Relaxed structures: P63/mmc TiSe(10-10) on Im-3m W(100)

2 cells of TiSe(10-10) on 5 of W(100), with [1-210] along [02-1]; the film is strained by +4.6% and +3.4% in the plane and −2.9% along its normal. The learned potential PET-MAD placed the film on the substrate, for up to three pairs of terminations. DFT then relaxed up to 6 Å on each side of the interface, with the rest of the substrate held and the rest of the film rigid, and the same atoms of each slab alone.

The interface (16 Se, 16 Ti and 40 W atoms), relaxed in r2SCAN+rVV10:
72
Lattice="3.1589 6.3177 0 -6.3177 3.1589 0 0 0 36" pbc="T T F"
W -1.573 1.579 6.514
W -4.732 4.738 6.514
W -1.573 4.738 6.514
W 1.586 4.738 6.514
W -1.573 7.897 6.514
W -6.315 3.159 7.909
W -3.156 3.159 7.909
W 0.002 3.159 7.909
W -3.156 6.318 7.909
W 0.002 6.318 7.909
W -1.579 1.58 9.56
W -4.738 4.738 9.56
W -1.579 4.738 9.56
W 1.58 4.738 9.56
W -1.579 7.897 9.56
W 0 0 11.104
W -3.159 3.159 11.104
W 0 3.159 11.104
W -3.159 6.318 11.104
W 0 6.318 11.104
W -1.582 1.582 12.696
W -4.74 4.74 12.706
W -1.578 4.738 12.707
W 1.582 4.737 12.696
W -1.58 7.898 12.703
W -3.156 3.162 14.263
W -0.001 3.16 14.283
W -3.164 6.316 14.263
W 0.006 6.321 14.266
W 3.151 6.316 14.266
W -1.58 7.899 15.832
W -1.584 1.6 15.878
W -4.766 4.744 15.879
W -1.554 4.735 15.879
W 1.582 4.721 15.878
W -3.214 3.192 17.384
W -3.106 6.289 17.384
W 0.029 6.311 17.413
W 3.127 6.328 17.413
W -0.002 3.16 17.489
Se -1.582 7.9 18.886
Ti -1.709 1.617 18.999
Ti 1.703 4.707 19
Se -3.161 4.739 19.366
Ti -5.476 3.897 19.975
Ti -0.85 5.588 19.975
Se -0.004 3.163 20.401
Se 1.574 6.323 20.975
Se -3.913 3.073 21.918
Se -2.419 6.416 21.916
Ti -1.546 4.171 22.898
Ti -4.788 5.318 22.896
Ti -0.1 6.941 22.91
Ti -3.074 8.865 22.911
Se -0.881 1.675 23.696
Se 0.864 4.656 23.696
Se -3.166 4.745 24.814
Se -1.586 7.904 24.814
Ti -2.412 2.393 25.739
Ti -5.502 3.938 25.737
Ti -0.833 5.552 25.739
Ti -3.922 7.096 25.737
Se -0.007 3.165 26.464
Se 1.572 6.324 26.464
Se -3.958 3.173 27.885
Se -2.378 6.332 27.885
Ti -1.395 3.865 28.326
Ti -4.936 5.638 28.329
Ti 0.184 7.024 28.326
Ti -3.356 8.797 28.329
Se -0.8 1.592 29.539
Se 0.78 4.751 29.539

The strained slab of P63/mmc TiSe(10-10) alone (16 Se and 16 Ti atoms), relaxed in r2SCAN+rVV10:
32
Lattice="3.1589 6.3177 0 -6.3177 3.1589 0 0 0 24" pbc="T T F"
Se -3.179 4.756 6.719
Se -1.596 7.913 6.719
Ti -2.552 2.473 7.913
Ti -5.381 3.879 7.908
Ti -0.977 5.625 7.909
Ti -3.799 7.045 7.913
Se -0.016 3.175 8.32
Se 1.559 6.336 8.32
Se -3.969 3.175 9.771
Se -2.388 6.333 9.771
Ti -1.578 3.953 10.384
Ti -4.777 5.554 10.392
Ti 0.001 7.114 10.391
Ti -3.2 8.713 10.385
Se -0.807 1.594 11.389
Se 0.768 4.755 11.389
Se -3.177 4.753 12.533
Se -1.597 7.912 12.533
Ti -2.423 2.402 13.458
Ti -5.513 3.946 13.456
Ti -0.844 5.561 13.458
Ti -3.933 7.105 13.456
Se -0.018 3.174 14.183
Se 1.561 6.333 14.183
Se -3.968 3.182 15.604
Se -2.389 6.341 15.604
Ti -1.406 3.874 16.045
Ti -4.946 5.647 16.048
Ti 0.173 7.033 16.045
Ti -3.367 8.805 16.048
Se -0.81 1.601 17.258
Se 0.769 4.76 17.258
